Relaxed point defects in BeGeN2 (I-42d)

Each is one defect in a periodic cell, named by the atoms that it adds and removes. Nearby atoms may have rearranged, and its site needn't be the most stable one. Unless it was free, the lattice is the bulk crystal's, which may come from another functional.

Ge in place of one N atom (Be24Ge25N47, charge +1), loosely relaxed in r2SCAN:
96
Lattice="-6.2659 -6.2659 -4.2145 6.2659 -6.2659 -4.2145 4.1772 -4.1772 8.4291" pbc="T T T"
Ge 0.794 -11.484 -7.371
Be -0.364 -10.22 -6.072
N 1.017 -9.539 -5.316
Be 2.088 -10.5 -4.215
Ge 4.114 -8.434 -4.227
Ge -4.172 -8.341 -4.182
Ge -0.002 -8.342 -4.203
N 3.061 -13.577 -3.153
N 1.138 -11.51 -3.174
N -1.107 -9.422 -3.168
N 3.004 -9.444 -3.158
N -2.947 -7.373 -3.159
N 5.248 -7.368 -3.186
N 1.146 -7.318 -3.168
N -1.117 -5.222 -3.162
N 3.035 -5.224 -3.166
Be 2.094 -12.541 -2.116
Ge 0.021 -10.462 -2.112
Ge 4.179 -10.458 -2.107
Be -2.035 -8.389 -2.1
Be 2.081 -8.369 -2.103
Be 6.274 -8.384 -2.098
Ge 0.014 -6.265 -2.105
Ge 4.145 -6.285 -2.117
Be -2.059 -4.189 -2.113
Be 2.088 -4.172 -2.103
Ge -4.022 -6.407 -1.981
N 1.034 -13.478 -1.062
N 3.127 -11.587 -1.059
N 1.049 -9.315 -1.06
N 5.219 -9.317 -1.066
N 3.127 -7.413 -1.06
N 1.057 -5.125 -1.06
N -1.026 -3.226 -1.054
N -3.108 -9.306 -1.044
N 7.324 -7.488 -0.982
N -1.012 -7.406 -1.046
N 5.143 -5.161 -0.992
N -3.056 -5.145 -1.001
N 3.116 -3.198 -1.049
Be -0.005 -12.519 -0.014
Be 4.181 -12.513 -0.014
Ge -2.057 -10.427 0.002
Ge 2.095 -10.439 -0.012
Ge 6.263 -10.448 -0.012
Be 0.026 -8.352 0.001
Be 4.19 -8.364 -0.019
Be 8.363 -8.392 0.044
Ge -2.025 -6.277 0.042
Ge 2.102 -6.256 -0.007
Ge 6.273 -6.298 0.006
Be 0.021 -4.167 0.001
Be 4.137 -4.175 0.049
N 5.131 -11.498 1.041
N 0.92 -11.448 1.043
N 3.262 -9.413 1.02
N 0.984 -7.304 1.042
N 3.149 -13.52 1.071
N -0.938 -9.379 1.063
N 7.384 -9.424 1.064
N 5.125 -7.32 1.051
N -0.914 -5.191 1.055
N 3.217 -5.215 1.067
N 0.965 -3.124 1.062
Ge 2.023 -12.46 2.117
Ge 6.263 -12.547 2.07
Be 8.311 -10.457 2.065
Be 0.011 -10.39 2.099
Be 4.192 -10.448 2.095
Ge 6.261 -8.358 2.103
Ge -2.066 -8.334 2.109
Ge 2.159 -8.342 2.055
Be 4.19 -6.257 2.107
Be 0.03 -6.227 2.078
Ge 2.102 -4.165 2.124
N 1.132 -9.478 3.098
N 9.331 -9.467 3.105
N -1.019 -7.138 3.091
N 3.148 -11.394 3.154
N 7.292 -11.431 3.157
N -1.066 -11.349 3.204
N 5.225 -9.494 3.16
N 3.161 -7.211 3.154
N 1.067 -5.302 3.165
N 5.231 -5.308 3.158
Be 10.084 -10.684 3.952
Ge 0.162 -8.227 4.085
Be 6.261 -10.451 4.203
Be 2.121 -10.433 4.216
Ge 4.188 -8.354 4.21
Ge 8.318 -8.338 4.215
Be 2.14 -6.227 4.209
N 5.328 -7.303 5.268
N 1.225 -7.249 5.265
N 3.077 -5.198 5.275
Ge 4.181 -6.281 6.305

Ge in place of one N atom (Be24Ge25N47, charge +3), loosely relaxed in r2SCAN:
96
Lattice="-6.2659 -6.2659 -4.2145 6.2659 -6.2659 -4.2145 4.1772 -4.1772 8.4291" pbc="T T T"
Ge 0.679 -11.491 -7.373
Be -0.331 -10.069 -5.952
N -0.961 -11.461 -5.366
N 1.028 -9.468 -5.253
Be 2.075 -10.478 -4.202
Be -2.134 -10.387 -4.159
Ge 4.128 -8.447 -4.239
Ge -0.004 -8.281 -4.161
N 3.051 -13.586 -3.151
N 1.138 -11.502 -3.167
N -1.113 -9.406 -3.175
N -3.01 -7.347 -3.172
N 5.311 -7.339 -3.197
N -1.133 -5.22 -3.163
N 3.042 -5.226 -3.165
N 3.025 -9.426 -3.148
N 1.154 -7.284 -3.141
Be 2.1 -12.536 -2.107
Ge 0.015 -10.455 -2.108
Ge 4.181 -10.458 -2.098
Be -2.048 -8.383 -2.088
Be 2.083 -8.359 -2.098
Be 6.283 -8.417 -2.086
Ge 4.138 -6.308 -2.143
Ge 0.005 -6.24 -2.09
Be -2.094 -4.207 -2.129
Be 2.09 -4.185 -2.11
Ge -4.084 -6.484 -1.943
N 1.056 -13.489 -1.06
N 3.123 -11.58 -1.052
N 1.044 -9.303 -1.065
N 5.223 -9.32 -1.055
N -1.032 -7.395 -1.055
N 3.148 -7.408 -1.057
N 1.063 -5.115 -1.055
N -1.04 -3.248 -1.07
N 3.145 -3.215 -1.06
N 3.216 -15.706 -0.959
N -3.104 -9.315 -1.044
N 7.312 -7.539 -0.954
N -3.133 -5.154 -1.042
Be 0.001 -12.529 -0.018
Be 4.19 -12.477 -0.025
Ge -2.056 -10.441 0
Ge 2.091 -10.426 -0.018
Ge 6.282 -10.444 -0.01
Be 4.191 -8.366 -0.005
Be 0.019 -8.344 -0.01
Ge -2.055 -6.271 0.025
Ge 2.104 -6.255 -0.012
Ge 6.301 -6.321 0.029
Be 0.016 -4.177 -0.005
Ge 2.084 -2.108 0.009
N 0.94 -11.464 1.037
N 5.135 -11.481 1.042
N 3.237 -9.404 1.038
N 0.975 -7.293 1.035
N -0.941 -5.185 1.031
N 3.254 -5.216 1.035
N 3.216 -13.557 1.086
N -0.939 -9.388 1.059
N 7.418 -9.438 1.097
N 5.134 -7.322 1.056
N 0.967 -3.142 1.059
Be 0.03 -6.202 2.044
Ge 6.252 -12.513 2.096
Ge 2.039 -12.448 2.129
Be 8.305 -10.517 2.061
Be -0.003 -10.411 2.09
Be 4.186 -10.432 2.094
Ge 6.268 -8.369 2.112
Ge -2.043 -8.314 2.089
Ge 2.126 -8.337 2.067
Be 4.196 -6.266 2.108
Ge 2.121 -4.175 2.112
N -1.054 -11.422 3.141
N 1.054 -9.463 3.142
N -1.038 -7.089 3.066
N 3.134 -11.368 3.166
N 7.319 -11.416 3.17
N 5.229 -9.503 3.155
N 3.147 -7.217 3.155
N 1.072 -5.302 3.152
N 5.235 -5.316 3.159
Ge 0.101 -8.142 4.05
Be 2.084 -10.41 4.23
Be 6.262 -10.44 4.211
Ge 4.179 -8.373 4.195
Ge 8.314 -8.323 4.242
Be 2.129 -6.235 4.192
Be 2.114 -2.156 4.278
N 5.339 -7.336 5.241
N 1.165 -7.269 5.279
N 3.07 -5.215 5.28
Ge 4.181 -6.341 6.261
Be 3.855 -4.559 8.06

Ge in place of one N atom (Be24Ge25N47, charge +5), loosely relaxed in r2SCAN:
96
Lattice="-6.2659 -6.2659 -4.2145 6.2659 -6.2659 -4.2145 4.1772 -4.1772 8.4291" pbc="T T T"
Ge 0.185 -11.338 -7.39
Be -0.355 -9.985 -5.79
N -0.867 -11.499 -5.53
N 1.032 -9.433 -5.201
Ge 4.135 -8.442 -4.256
Ge 0.056 -12.565 -4.215
Be 2.079 -10.45 -4.178
Be -2.223 -10.308 -4.072
Ge 0.012 -8.247 -4.123
N 1.141 -11.493 -3.175
N -1.116 -9.398 -3.176
N -3.035 -7.311 -3.216
N 5.325 -7.309 -3.209
N -1.127 -5.223 -3.166
N 3.019 -5.227 -3.163
N 3.064 -13.604 -3.134
N 3.045 -9.409 -3.142
N 1.168 -7.264 -3.119
Ge 4.086 -6.339 -2.152
Be 2.111 -12.534 -2.11
Ge 0.013 -10.458 -2.103
Ge 4.19 -10.453 -2.093
Be -2.045 -8.381 -2.071
Be 2.081 -8.362 -2.087
Be 6.286 -8.401 -2.118
Ge 0.007 -6.23 -2.079
Be -2.059 -4.206 -2.108
Be 2.073 -4.189 -2.102
Ge -3.988 -6.42 -1.974
N 1.043 -13.477 -1.088
N -3.107 -9.309 -1.051
N 1.047 -9.314 -1.062
N 5.239 -9.303 -1.068
N -1.037 -7.395 -1.054
N 7.331 -7.435 -1.072
N -1.032 -3.255 -1.065
N 3.145 -11.597 -1.05
N 3.139 -7.41 -1.037
N -3.12 -5.129 -1.032
N 1.059 -5.112 -1.039
N 3.148 -3.216 -1.049
N 3.314 -15.658 -0.787
Be 4.206 -12.486 -0.007
Ge -2.064 -10.444 -0.004
Ge 2.105 -10.439 -0.025
Ge 6.271 -10.444 -0.023
Be 0.023 -8.355 -0.008
Be 4.201 -8.361 -0.014
Ge -2.039 -6.282 0.046
Ge 2.094 -6.25 0
Be 0.021 -4.187 0.009
Ge 2.053 -2.105 -0.004
N 0.966 -11.494 1.027
N 5.136 -11.486 1.037
N 3.249 -9.412 1.027
N 0.973 -7.305 1.048
N 5.149 -7.299 1.019
N 3.249 -5.206 1.041
N 3.261 -13.635 1.099
N -0.941 -9.406 1.066
N 7.421 -9.42 1.06
N -0.935 -5.215 1.068
N 0.962 -3.142 1.059
Be 8.222 -10.595 1.965
Ge 2.145 -8.347 2.049
Ge 6.23 -12.519 2.106
Be -0.005 -10.445 2.073
Be 4.194 -10.433 2.082
Ge 6.259 -8.365 2.084
Ge -2.025 -8.338 2.106
Be 4.2 -6.257 2.1
Be 0.063 -6.224 2.071
Ge 2.106 -4.174 2.118
Ge 2.043 -12.445 2.154
N -1.055 -11.455 3.096
N 1.069 -9.503 3.134
N 5.234 -9.502 3.133
N 3.146 -7.226 3.149
N 3.153 -11.374 3.165
N 7.318 -11.412 3.151
N -1.019 -7.2 3.182
N 1.071 -5.314 3.161
N 5.229 -5.315 3.158
Ge 0.213 -8.209 4.077
Be 2.117 -10.416 4.212
Be 6.252 -10.434 4.198
Ge 4.185 -8.384 4.181
Ge 8.233 -8.302 4.233
Be 6.255 -6.264 4.189
Be 2.139 -6.24 4.173
Be 2.146 -2.147 4.252
N 5.341 -7.35 5.226
N 1.151 -7.306 5.32
N 3.062 -5.225 5.275
Ge 4.183 -6.366 6.243
Be 3.887 -4.614 8.014

Ge in place of one N atom (Be24Ge25N47, charge -1), loosely relaxed in r2SCAN:
96
Lattice="-6.2659 -6.2659 -4.2145 6.2659 -6.2659 -4.2145 4.1772 -4.1772 8.4291" pbc="T T T"
Ge 0.731 -11.496 -7.369
Be -0.199 -10.266 -6.085
N 1.013 -9.441 -5.185
Be 2.067 -10.476 -4.197
Ge 4.111 -8.422 -4.221
Ge -4.195 -8.327 -4.19
Ge -0.016 -8.308 -4.16
Be -2.089 -6.266 -4.206
Be 2.088 -6.279 -4.208
N 1.127 -11.516 -3.155
N 5.232 -7.409 -3.171
N -1.138 -5.229 -3.152
N 3.048 -5.232 -3.154
N 3.048 -13.588 -3.141
N -1.126 -9.41 -3.135
N 2.993 -9.441 -3.141
N -2.962 -7.38 -3.146
N 1.132 -7.282 -3.118
Be 2.082 -12.553 -2.106
Ge 0.009 -10.462 -2.106
Ge 4.163 -10.456 -2.1
Be -2.063 -8.385 -2.089
Be 2.077 -8.358 -2.088
Be 6.256 -8.376 -2.095
Ge 4.184 -6.278 -2.108
Ge -0.006 -6.248 -2.073
Be -2.09 -4.192 -2.098
Be 2.091 -4.18 -2.1
Ge -4.084 -6.364 -2.016
N 1.035 -13.498 -1.05
N 3.116 -11.591 -1.054
N -1.049 -3.247 -1.05
N -3.122 -9.316 -1.027
N 1.039 -9.317 -1.047
N 5.205 -9.328 -1.048
N 7.31 -7.49 -0.969
N -1.03 -7.404 -1.028
N 3.13 -7.406 -1.048
N -3.076 -5.148 -0.986
N 1.049 -5.115 -1.035
N 3.106 -3.211 -1.033
N 5.119 -5.142 -0.943
Be 4.167 -12.535 0.001
Ge 2.082 -10.454 -0.001
Ge 6.244 -10.466 0.001
Ge -2.073 -10.443 0.019
Be 0.009 -8.355 0.012
Be 4.18 -8.366 -0.004
Be 8.347 -8.391 0.048
Ge 2.102 -6.255 0.004
Ge 6.261 -6.29 0.003
Be 0.004 -4.162 0.014
Ge -2.058 -6.276 0.05
Be 4.134 -4.176 0.056
N 0.912 -11.464 1.045
N 3.245 -9.418 1.028
N 0.971 -7.306 1.044
N 3.138 -13.502 1.078
N 5.115 -11.514 1.053
N -0.95 -9.387 1.065
N 7.369 -9.439 1.061
N 5.122 -7.327 1.068
N -0.929 -5.197 1.068
N 3.203 -5.215 1.092
N 0.951 -3.123 1.07
Ge 6.24 -12.575 2.099
Ge 2.022 -12.486 2.13
Be 4.177 -10.467 2.103
Be 8.307 -10.469 2.078
Be -0.013 -10.428 2.103
Ge -2.083 -8.358 2.132
Ge 2.125 -8.357 2.072
Ge 6.262 -8.371 2.111
Be 4.179 -6.268 2.116
Be 0.008 -6.242 2.092
Ge 2.08 -4.161 2.132
N -1.066 -11.461 3.093
N 1.108 -9.487 3.107
N 9.299 -9.502 3.072
N -1.034 -7.152 3.097
N 3.125 -11.387 3.17
N 7.28 -11.433 3.161
N 5.218 -9.518 3.156
N 3.145 -7.228 3.155
N 1.048 -5.309 3.168
N 5.222 -5.316 3.167
Ge 0.1 -8.276 4.146
Ge 4.171 -8.387 4.199
Ge 8.353 -8.362 4.225
Be 6.257 -6.278 4.207
Be 2.113 -6.243 4.219
N 5.312 -7.352 5.241
N 1.212 -7.252 5.273
N 3.057 -5.227 5.262
Ge 4.165 -6.327 6.285
Be 3.984 -4.379 8.211

Ge in place of one N atom (Be24Ge25N47, charge -3), loosely relaxed in r2SCAN:
96
Lattice="-6.2659 -6.2659 -4.2145 6.2659 -6.2659 -4.2145 4.1772 -4.1772 8.4291" pbc="T T T"
Ge 0.699 -11.493 -7.367
Be -0.188 -10.235 -6.052
N 1.035 -9.43 -5.166
N -1.117 -11.365 -5.087
Be 2.076 -10.48 -4.177
Ge 4.109 -8.42 -4.212
Ge -4.188 -8.338 -4.195
Ge -0.044 -8.325 -4.156
Be -2.089 -6.265 -4.208
Be 1.988 -6.28 -4.199
N 5.268 -7.476 -3.192
N -1.143 -5.226 -3.153
N 2.677 -5.232 -3.152
N 3.055 -13.591 -3.138
N 1.147 -11.533 -3.136
N -1.139 -9.409 -3.11
N 2.991 -9.442 -3.136
N -2.96 -7.393 -3.145
N 1.09 -7.33 -3.109
Ge 4.247 -6.087 -2.288
Be 2.092 -12.59 -2.06
Ge 0.024 -10.461 -2.11
Ge 4.163 -10.446 -2.096
Be -2.064 -8.382 -2.078
Be 6.251 -8.374 -2.106
Be 2.106 -8.331 -2.089
Ge 0.008 -6.236 -2.077
Be -2.092 -4.189 -2.099
Be 1.992 -4.179 -2.109
Ge -4.078 -6.344 -2.038
N 3.191 -7.355 -1.103
N -1.061 -3.249 -1.063
N 1.089 -13.551 -0.994
N 3.13 -11.586 -1.048
N -3.12 -9.32 -1.024
N 1.05 -9.313 -1.047
N 5.218 -9.329 -1.05
N 7.323 -7.475 -0.975
N -1.032 -7.393 -1.024
N -3.073 -5.146 -0.977
N 1.007 -5.107 -0.985
N 3.099 -3.224 -1.042
Be 4.159 -12.536 0.014
Ge 2.084 -10.458 0
Ge 6.248 -10.459 0.006
Ge -2.058 -10.447 0.016
Be 8.345 -8.382 0.047
Be 0.02 -8.346 0.007
Be 4.197 -8.329 -0.037
Ge 2.142 -6.259 -0.042
Ge 6.255 -6.284 0.006
Be -0.009 -4.163 0.031
Ge -2.057 -6.271 0.064
Be 4.143 -4.185 0.075
N 0.909 -11.46 1.041
N 3.249 -9.409 1.002
N 0.989 -7.294 1.028
N 3.172 -13.443 1.097
N 5.126 -11.511 1.052
N -0.934 -9.382 1.054
N 7.373 -9.433 1.054
N 5.144 -7.334 1.082
N -0.932 -5.194 1.083
N 3.209 -5.228 1.097
N 0.964 -3.129 1.074
Ge 6.246 -12.566 2.107
Ge 2.021 -12.49 2.119
Be 4.165 -10.46 2.082
Be 8.311 -10.462 2.061
Be -0.002 -10.427 2.089
Ge -2.091 -8.376 2.14
Ge 2.133 -8.354 2.05
Ge 6.298 -8.367 2.149
Be 4.192 -6.28 2.113
Be 0.012 -6.247 2.09
Ge 2.09 -4.171 2.127
N 9.323 -9.552 3.009
N -1.044 -11.474 3.078
N 1.115 -9.482 3.092
N 5.176 -9.526 3.104
N -1.022 -7.167 3.096
N 3.111 -11.385 3.179
N 7.27 -11.421 3.17
N 3.143 -7.235 3.152
N 1.048 -5.308 3.167
N 5.238 -5.319 3.159
Ge 4.187 -8.396 4.2
Ge 0.107 -8.297 4.165
Be 6.286 -6.306 4.208
Be 2.112 -6.247 4.21
Ge 8.406 -8.554 4.406
N 5.272 -7.303 5.232
N 3.045 -5.224 5.237
N 1.214 -7.239 5.271
Ge 4.141 -6.309 6.281
Be 3.993 -4.414 8.185

Ge in place of one N atom (Be24Ge25N47, charge +2, atomic moments summing to 0.8 μB), loosely relaxed in r2SCAN:
96
Lattice="-6.2659 -6.2659 -4.2145 6.2659 -6.2659 -4.2145 4.1772 -4.1772 8.4291" pbc="T T T"
Ge 0.779 -11.483 -7.375
Be -0.349 -10.151 -6
N 1.023 -9.508 -5.286
N -1.07 -11.434 -5.246
Be 2.084 -10.487 -4.204
Ge 4.125 -8.433 -4.23
Ge -0.004 -8.312 -4.18
N 3.054 -13.579 -3.156
N 1.138 -11.504 -3.167
N -1.113 -9.412 -3.169
N 3.018 -9.432 -3.152
N -2.983 -7.356 -3.164
N 1.151 -7.303 -3.156
N 5.288 -7.34 -3.191
N -1.125 -5.221 -3.162
N 3.041 -5.224 -3.165
Be 2.096 -12.539 -2.111
Ge 0.018 -10.456 -2.109
Ge 4.181 -10.459 -2.101
Be -2.044 -8.385 -2.094
Be 2.084 -8.363 -2.099
Be 6.277 -8.397 -2.092
Ge 0.01 -6.254 -2.098
Ge 4.145 -6.287 -2.122
Be -2.076 -4.199 -2.121
Be 2.09 -4.177 -2.107
Ge -4.05 -6.453 -1.941
N 1.045 -13.484 -1.06
N 3.125 -11.584 -1.055
N 1.048 -9.308 -1.062
N 5.221 -9.317 -1.061
N -1.022 -7.401 -1.051
N 3.138 -7.41 -1.06
N 1.06 -5.12 -1.059
N -1.034 -3.235 -1.061
N 3.13 -3.206 -1.056
N -3.109 -9.31 -1.043
N 7.31 -7.511 -0.963
N -3.092 -5.147 -1.018
Be -0.002 -12.525 -0.017
Be 4.184 -12.499 -0.019
Ge -2.058 -10.436 0
Ge 2.094 -10.433 -0.015
Ge 6.271 -10.445 -0.01
Be 4.191 -8.365 -0.012
Be 0.024 -8.349 -0.005
Ge -2.037 -6.273 0.033
Ge 2.103 -6.255 -0.009
Ge 6.279 -6.306 0.026
Be 0.019 -4.171 -0.003
Be 4.142 -4.162 0.046
Ge 2.089 -2.093 0.021
Be 8.367 -8.407 0.055
N 0.932 -11.459 1.038
N 5.132 -11.491 1.042
N 3.252 -9.41 1.027
N 0.98 -7.299 1.038
N -0.926 -5.187 1.043
N 3.188 -13.546 1.079
N -0.939 -9.384 1.058
N 7.399 -9.43 1.079
N 5.127 -7.323 1.059
N 3.231 -5.216 1.056
N 0.964 -3.13 1.06
Ge 2.034 -12.459 2.12
Ge 6.259 -12.53 2.082
Be 8.317 -10.475 2.071
Be 0.006 -10.402 2.089
Be 4.189 -10.442 2.095
Ge 6.263 -8.364 2.108
Ge -2.061 -8.326 2.091
Ge 2.147 -8.34 2.057
Be 4.19 -6.261 2.109
Be 0.03 -6.213 2.059
Ge 2.108 -4.169 2.116
N 1.097 -9.472 3.113
N -1.033 -7.116 3.072
N -1.059 -11.383 3.173
N 3.141 -11.384 3.159
N 7.305 -11.424 3.163
N 5.228 -9.5 3.159
N 9.386 -9.461 3.15
N 3.152 -7.214 3.156
N 1.067 -5.302 3.159
N 5.233 -5.312 3.157
Ge 0.134 -8.181 4.048
Be 2.104 -10.421 4.221
Be 6.263 -10.447 4.208
Ge 4.184 -8.365 4.201
Ge 8.319 -8.336 4.223
Be 2.132 -6.232 4.2
N 1.19 -7.265 5.269
N 5.333 -7.32 5.255
N 3.07 -5.209 5.275
Ge 4.179 -6.311 6.281
Be 3.836 -4.487 8.098

Ge in place of one N atom (Be24Ge25N47, charge +4, atomic moments summing to 0.8 μB), loosely relaxed in r2SCAN:
96
Lattice="-6.2659 -6.2659 -4.2145 6.2659 -6.2659 -4.2145 4.1772 -4.1772 8.4291" pbc="T T T"
Ge 0.391 -11.836 -7.139
Be -0.292 -10.001 -6.005
N -0.788 -11.518 -5.539
N 1.033 -9.443 -5.241
Ge 4.147 -8.429 -4.281
Ge 0.073 -12.582 -4.175
Be 2.087 -10.445 -4.202
Ge 0.001 -8.271 -4.159
Be -2.232 -10.274 -4.058
N 3.059 -13.572 -3.158
N 1.155 -11.479 -3.172
N -1.107 -9.404 -3.172
N 3.065 -9.382 -3.15
N -2.987 -7.359 -3.188
N 5.381 -7.246 -3.213
N -1.128 -5.221 -3.164
N 3.039 -5.208 -3.175
N 1.16 -7.274 -3.141
Be 2.112 -12.525 -2.106
Ge 0.02 -10.452 -2.103
Ge 4.19 -10.443 -2.091
Be -2.031 -8.393 -2.074
Be 6.309 -8.423 -2.075
Be 2.084 -8.347 -2.101
Ge 4.095 -6.292 -2.149
Ge 0.01 -6.238 -2.09
Be -2.076 -4.213 -2.116
Be 2.087 -4.179 -2.108
Ge -3.942 -6.483 -1.915
N 1.051 -13.471 -1.073
N 3.135 -11.57 -1.055
N 1.052 -9.298 -1.07
N 5.229 -9.296 -1.058
N -1.028 -7.391 -1.051
N -1.022 -3.25 -1.066
N 3.141 -3.207 -1.05
N -3.101 -9.32 -1.043
N 7.347 -7.508 -0.986
N 3.15 -7.391 -1.046
N -3.091 -5.134 -1.013
N 1.062 -5.114 -1.045
Ge 2.051 -14.579 -0.003
Be 0.004 -12.526 -0.028
Be 4.169 -12.49 0
Ge -2.061 -10.457 0.001
Ge 2.095 -10.423 -0.017
Ge 6.268 -10.44 -0.008
Be 0.019 -8.352 -0.008
Be 4.193 -8.351 0
Ge 2.089 -6.251 0.007
Be 0.026 -4.183 0.011
Ge 2.064 -2.093 0.002
Ge -2.02 -6.269 0.057
N 0.934 -11.457 1.029
N 5.129 -11.478 1.041
N 3.231 -9.395 1.045
N 5.139 -7.297 1.038
N 3.245 -5.201 1.041
N 3.189 -13.529 1.073
N -0.946 -9.393 1.053
N 7.4 -9.414 1.06
N 0.965 -7.302 1.056
N -0.92 -5.202 1.079
N 0.964 -3.134 1.064
Be 8.304 -10.468 2.05
Ge 6.243 -12.504 2.098
Ge 2.032 -12.44 2.119
Be -0.01 -10.426 2.07
Be 4.184 -10.429 2.091
Ge 6.269 -8.356 2.104
Ge -2.072 -8.341 2.078
Ge 2.113 -8.346 2.086
Be 4.195 -6.257 2.105
Be 0.04 -6.237 2.094
Ge 2.101 -4.177 2.131
N -1.061 -11.427 3.108
N 5.232 -9.497 3.141
N 9.368 -9.448 3.129
N 3.138 -11.369 3.162
N 7.322 -11.402 3.158
N 1.034 -9.501 3.163
N -1.067 -7.2 3.162
N 3.14 -7.222 3.157
N 1.059 -5.315 3.168
N 5.233 -5.316 3.151
Ge 0.085 -8.25 4.109
Be 2.108 -10.426 4.221
Be 6.259 -10.43 4.2
Ge 4.184 -8.378 4.188
Be 2.115 -6.255 4.187
Be 2.143 -2.158 4.274
N 5.346 -7.343 5.23
N 1.115 -7.331 5.304
N 3.053 -5.234 5.272
Ge 4.186 -6.354 6.239
Be 3.843 -4.494 7.909

Ge in place of one Be atom (Be23Ge25N48, charge +2), loosely relaxed in r2SCAN:
96
Lattice="-6.2659 -6.2659 -4.2145 6.2659 -6.2659 -4.2145 4.1772 -4.1772 8.4291" pbc="T T T"
N 1.013 -11.444 -7.336
Be -0.019 -10.402 -6.279
N -1.04 -11.403 -5.277
N 1.041 -9.484 -5.264
Be -2.079 -10.448 -4.207
Be 2.072 -10.45 -4.206
Ge 4.115 -8.411 -4.239
Ge -0.002 -8.348 -4.204
N 3.042 -13.559 -3.178
N 1.13 -11.489 -3.167
N -1.136 -9.401 -3.162
N -3.034 -7.311 -3.165
N 1.139 -7.308 -3.162
N -1.135 -5.223 -3.163
N 3.035 -5.223 -3.171
N 3.028 -9.414 -3.149
N 5.25 -7.354 -3.121
Be 2.085 -12.519 -2.117
Ge 4.177 -10.451 -2.099
Ge -0.001 -10.444 -2.109
Be -2.069 -8.363 -2.098
Be 2.072 -8.357 -2.102
Be 6.283 -8.398 -2.065
Ge -4.121 -6.294 -2.06
Ge 0.005 -6.265 -2.11
Ge 4.115 -6.241 -2.057
Be -2.084 -4.188 -2.116
Be 2.076 -4.181 -2.106
N 1.03 -13.473 -1.072
N 3.132 -11.585 -1.056
N -3.13 -9.306 -1.051
N 1.041 -9.311 -1.055
N 5.222 -9.311 -1.054
N -1.04 -7.397 -1.053
N 7.308 -7.401 -1.06
N 1.044 -5.127 -1.052
N 3.147 -3.236 -1.069
N 3.115 -7.405 -1.042
N -3.123 -5.12 -1.049
N -1.043 -3.23 -1.047
Ge 2.031 -14.558 0.021
Be -0.01 -12.52 -0.014
Be 4.172 -12.524 0
Ge -2.083 -10.441 -0.007
Ge 2.092 -10.441 -0.01
Ge 6.261 -10.448 -0.002
Be 0.011 -8.353 -0.009
Be 4.175 -8.359 0.003
Ge -2.065 -6.25 -0.002
Ge 2.072 -6.263 0.014
Ge 6.263 -6.269 0.006
Be 0.008 -4.183 0.006
Ge 2.144 -2.15 0.026
N 0.957 -11.488 1.046
N 5.125 -11.489 1.047
N 3.226 -9.403 1.047
N 7.398 -9.4 1.048
N 5.126 -7.312 1.046
N 3.221 -13.577 1.055
N -0.953 -9.4 1.061
N 0.947 -7.313 1.061
N -0.945 -5.214 1.06
N 3.223 -5.222 1.051
N 0.96 -3.132 1.061
Ge 2.095 -12.514 2.11
Ge 6.248 -12.527 2.102
Be 8.314 -10.46 2.063
Be 0.044 -10.426 2.062
Be 4.176 -10.445 2.101
Ge 2.103 -8.353 2.093
Ge 6.255 -8.357 2.095
Ge -2.061 -8.294 2.055
Be 0.013 -6.253 2.104
Be 4.178 -6.267 2.105
Ge 2.098 -4.189 2.12
N -1.002 -11.459 3.118
N 9.355 -9.427 3.117
N 3.136 -11.393 3.164
N 7.311 -11.399 3.155
N 1.046 -9.488 3.155
N 5.226 -9.497 3.15
N -1.043 -7.214 3.166
N 3.134 -7.222 3.16
N 1.047 -5.315 3.166
N 5.218 -5.31 3.16
Be 2.1 -10.44 4.21
Be 6.254 -10.447 4.207
Ge 4.175 -8.373 4.195
Ge 0.063 -8.302 4.186
Be 2.096 -6.26 4.207
Be 2.091 -2.097 4.213
N 1.148 -7.296 5.279
N 5.316 -7.325 5.251
N 3.049 -5.216 5.274
Ge 4.152 -6.327 6.27
Ge 4.175 -4.178 8.427
